Relaxed crystal structures

La4MgAl2O10 (I4/mmm), no spin, relaxed in r2SCAN:
{"group": "I4/mmm", "cell": {"a": 3.815, "c": 28.243}, "sites": [["La", "4e", 0, 0, 0.4373], ["La", "4e", 0, 0, 0.3003], ["Mg", "2a", 0, 0, 0], ["Al", "4e", 0, 0, 0.1381], ["O", "4c", 0, 0.5, 0], ["O", "4e", 0, 0, 0.0741], ["O", "8g", 0, 0.5, 0.143], ["O", "4e", 0, 0, 0.2138]]}

LaNb2O6 (Pmma), relaxed in r2SCAN:
{"group": "Pmma", "cell": {"a": 5.579, "b": 7.985, "c": 5.598}, "sites": [["La", "2e", 0.25, 0, 0.2457], ["Nb", "4k", 0.25, 0.2636, 0.7514], ["O", "2e", 0.25, 0, 0.8006], ["O", "2f", 0.25, 0.5, 0.7053], ["O", "4g", 0, 0.2496, 0], ["O", "4h", 0, 0.2002, 0.5]]}

La4Pd3O10 (C2/m), relaxed in r2SCAN:
{"group": "C2/m", "cell": {"a": 16.11, "b": 8.005, "c": 16.549, "beta": 111.49}, "sites": [["La", "4i", 0.0519, 0, 0.1288], ["La", "4i", 0.2028, 0, 0.87], ["La", "4i", 0.2957, 0, 0.1265], ["La", "4i", 0.4444, 0, 0.8704], ["La", "8j", 0.0151, 0.2518, 0.7117], ["La", "8j", 0.2407, 0.2472, 0.3008], ["Pd", "4i", 0.0808, 0, 0.5757], ["Pd", "4i", 0.1587, 0, 0.4324], ["Pd", "4i", 0.3417, 0, 0.5701], ["Pd", "4i", 0.4175, 0, 0.4225], ["Pd", "8j", 0.1234, 0.2517, 0.9977], ["O", "4e", 0.25, 0.25, 0], ["O", "4g", 0, 0.2831, 0], ["O", "4i", 0.0263, 0, 0.3904], ["O", "4i", 0.0475, 0, 0.7974], ["O", "4i", 0.1122, 0, 0.0045], ["O", "4i", 0.2059, 0, 0.5651], ["O", "4i", 0.2084, 0, 0.2178], ["O", "4i", 0.2889, 0, 0.4252], ["O", "4i", 0.2896, 0, 0.7782], ["O", "4i", 0.3578, 0, 0.9858], ["O", "4i", 0.4509, 0, 0.1977], ["O", "4i", 0.4742, 0, 0.6099], ["O", "8j", 0.082, 0.2484, 0.2081], ["O", "8j", 0.0957, 0.2504, 0.5993], ["O", "8j", 0.152, 0.2494, 0.4023], ["O", "8j", 0.1728, 0.2519, 0.7934]]}

La2PdO4 (I4/mmm), relaxed in r2SCAN:
{"group": "I4/mmm", "cell": {"a": 4.065, "c": 12.587}, "sites": [["La", "4e", 0, 0, 0.3493], ["Pd", "2a", 0, 0, 0], ["O", "4c", 0, 0.5, 0], ["O", "4d", 0, 0.5, 0.25]]}

Sr2La6O9 (R-3m), relaxed in r2SCAN:
{"group": "R-3m", "cell": {"a": 3.868, "c": 74.511}, "sites": [["La", "6c", 0, 0, 0.354], ["La", "6c", 0, 0, 0.27], ["La", "6c", 0, 0, 0.4373], ["Sr", "6c", 0, 0, 0.142], ["O", "3a", 0, 0, 0], ["O", "6c", 0, 0, 0.3033], ["O", "6c", 0, 0, 0.3874], ["O", "6c", 0, 0, 0.0851], ["O", "6c", 0, 0, 0.214]]}

La2O3 (P63mc), no spin, relaxed in r2SCAN:
{"group": "P6_3mc", "cell": {"a": 3.868, "c": 12.87}, "sites": [["La", "2a", 0, 0, 0.879], ["La", "2b", "1/3", "2/3", 0.1187], ["O", "2b", "1/3", "2/3", 0.8357], ["O", "2b", "1/3", "2/3", 0.5081], ["O", "2a", 0, 0, 0.1785]]}

LaNd2O4 (R-3m), relaxed in r2SCAN:
{"group": "R-3m", "cell": {"a": 3.78, "c": 27.424}, "sites": [["La", "3a", 0, 0, 0], ["Nd", "6c", 0, 0, 0.2237], ["O", "6c", 0, 0, 0.3865], ["O", "6c", 0, 0, 0.1348]]}

La2NdO4 (P3m1), relaxed in r2SCAN:
{"group": "P3m1", "cell": {"a": 3.913, "c": 10.617}, "sites": [["O", "1a", 0, 0, 0], ["La", "1b", "1/3", "2/3", 0.0551], ["O", "1a", 0, 0, 0.4453], ["La", "1b", "1/3", "2/3", 0.4884], ["O", "1c", "2/3", "1/3", 0.6418], ["Nd", "1a", 0, 0, 0.7682], ["O", "1b", "1/3", "2/3", 0.8339]]}

La5Nd2O10 (R-3m), relaxed in r2SCAN:
{"group": "R-3m", "cell": {"a": 3.871, "c": 64.248}, "sites": [["La", "3a", 0, 0, 0], ["La", "6c", 0, 0, 0.2867], ["La", "6c", 0, 0, 0.1913], ["Nd", "6c", 0, 0, 0.0949], ["O", "6c", 0, 0, 0.3549], ["O", "6c", 0, 0, 0.0575], ["O", "6c", 0, 0, 0.2484], ["O", "6c", 0, 0, 0.4515], ["O", "6c", 0, 0, 0.1527]]}

La13Nd6O28 (P-3m1), relaxed in r2SCAN:
{"group": "P-3m1", "cell": {"a": 3.876, "c": 58.478}, "sites": [["La", "1a", 0, 0, 0], ["La", "2d", "1/3", "2/3", 0.9488], ["La", "2d", "1/3", "2/3", 0.8442], ["La", "2c", 0, 0, 0.2099], ["La", "2d", "1/3", "2/3", 0.6338], ["La", "2d", "1/3", "2/3", 0.4203], ["La", "2d", "1/3", "2/3", 0.5271], ["Nd", "2c", 0, 0, 0.1041], ["Nd", "2d", "1/3", "2/3", 0.7386], ["Nd", "2d", "1/3", "2/3", 0.3142], ["O", "2d", "1/3", "2/3", 0.0236], ["O", "2c", 0, 0, 0.0631], ["O", "2d", "1/3", "2/3", 0.9068], ["O", "2d", "1/3", "2/3", 0.1296], ["O", "2c", 0, 0, 0.1675], ["O", "2d", "1/3", "2/3", 0.8018], ["O", "2d", "1/3", "2/3", 0.236], ["O", "2c", 0, 0, 0.2726], ["O", "2d", "1/3", "2/3", 0.6958], ["O", "2c", 0, 0, 0.3402], ["O", "2d", "1/3", "2/3", 0.3779], ["O", "2d", "1/3", "2/3", 0.5914], ["O", "2c", 0, 0, 0.4466], ["O", "2d", "1/3", "2/3", 0.4846]]}

La5Nd2O10 (P63/mmc), relaxed in r2SCAN:
{"group": "P6_3/mmc", "cell": {"a": 3.87, "c": 43.043}, "sites": [["La", "2c", "1/3", "2/3", 0.25], ["La", "4f", "1/3", "2/3", 0.8208], ["La", "4f", "1/3", "2/3", 0.9632], ["Nd", "4f", "1/3", "2/3", 0.3929], ["O", "4e", 0, 0, 0.2851], ["O", "4f", "1/3", "2/3", 0.337], ["O", "4f", "1/3", "2/3", 0.8781], ["O", "4e", 0, 0, 0.4276], ["O", "4f", "1/3", "2/3", 0.4792]]}

La13Nd6O28 (R-3m), relaxed in r2SCAN:
{"group": "R-3m", "cell": {"a": 3.894, "c": 173.984}, "sites": [["La", "3a", 0, 0, 0], ["La", "6c", 0, 0, 0.3162], ["La", "6c", 0, 0, 0.2812], ["La", "6c", 0, 0, 0.2463], ["La", "6c", 0, 0, 0.2114], ["La", "6c", 0, 0, 0.1401], ["La", "6c", 0, 0, 0.1757], ["Nd", "6c", 0, 0, 0.0349], ["Nd", "6c", 0, 0, 0.0698], ["Nd", "6c", 0, 0, 0.1047], ["O", "6c", 0, 0, 0.3412], ["O", "6c", 0, 0, 0.0211], ["O", "6c", 0, 0, 0.3021], ["O", "6c", 0, 0, 0.3767], ["O", "6c", 0, 0, 0.056], ["O", "6c", 0, 0, 0.2671], ["O", "6c", 0, 0, 0.4117], ["O", "6c", 0, 0, 0.0909], ["O", "6c", 0, 0, 0.2322], ["O", "6c", 0, 0, 0.4466], ["O", "6c", 0, 0, 0.1259], ["O", "6c", 0, 0, 0.1972], ["O", "6c", 0, 0, 0.4822], ["O", "6c", 0, 0, 0.1615]]}

La13Nd6O28 (R3m), relaxed in r2SCAN:
{"group": "R3m", "cell": {"a": 3.886, "c": 174.944}, "sites": [["La", "3a", 0, 0, 0], ["La", "3a", 0, 0, 0.684], ["La", "3a", 0, 0, 0.6493], ["La", "3a", 0, 0, 0.7189], ["La", "3a", 0, 0, 0.6145], ["La", "3a", 0, 0, 0.7537], ["La", "3a", 0, 0, 0.5797], ["La", "3a", 0, 0, 0.7885], ["La", "3a", 0, 0, 0.5449], ["La", "3a", 0, 0, 0.1399], ["La", "3a", 0, 0, 0.8602], ["La", "3a", 0, 0, 0.824], ["La", "3a", 0, 0, 0.5092], ["Nd", "3a", 0, 0, 0.035], ["Nd", "3a", 0, 0, 0.965], ["Nd", "3a", 0, 0, 0.0698], ["Nd", "3a", 0, 0, 0.9302], ["Nd", "3a", 0, 0, 0.1046], ["Nd", "3a", 0, 0, 0.8954], ["O", "3a", 0, 0, 0.3419], ["O", "3a", 0, 0, 0.3247], ["O", "3a", 0, 0, 0.0213], ["O", "3a", 0, 0, 0.9787], ["O", "3a", 0, 0, 0.698], ["O", "3a", 0, 0, 0.6353], ["O", "3a", 0, 0, 0.3768], ["O", "3a", 0, 0, 0.2898], ["O", "3a", 0, 0, 0.0561], ["O", "3a", 0, 0, 0.9439], ["O", "3a", 0, 0, 0.7329], ["O", "3a", 0, 0, 0.6004], ["O", "3a", 0, 0, 0.4116], ["O", "3a", 0, 0, 0.255], ["O", "3a", 0, 0, 0.0909], ["O", "3a", 0, 0, 0.9091], ["O", "3a", 0, 0, 0.7677], ["O", "3a", 0, 0, 0.5656], ["O", "3a", 0, 0, 0.4464], ["O", "3a", 0, 0, 0.2202], ["O", "3a", 0, 0, 0.1257], ["O", "3a", 0, 0, 0.8743], ["O", "3a", 0, 0, 0.8026], ["O", "3a", 0, 0, 0.5307], ["O", "3a", 0, 0, 0.4819], ["O", "3a", 0, 0, 0.1847], ["O", "3a", 0, 0, 0.1612], ["O", "3a", 0, 0, 0.839]]}
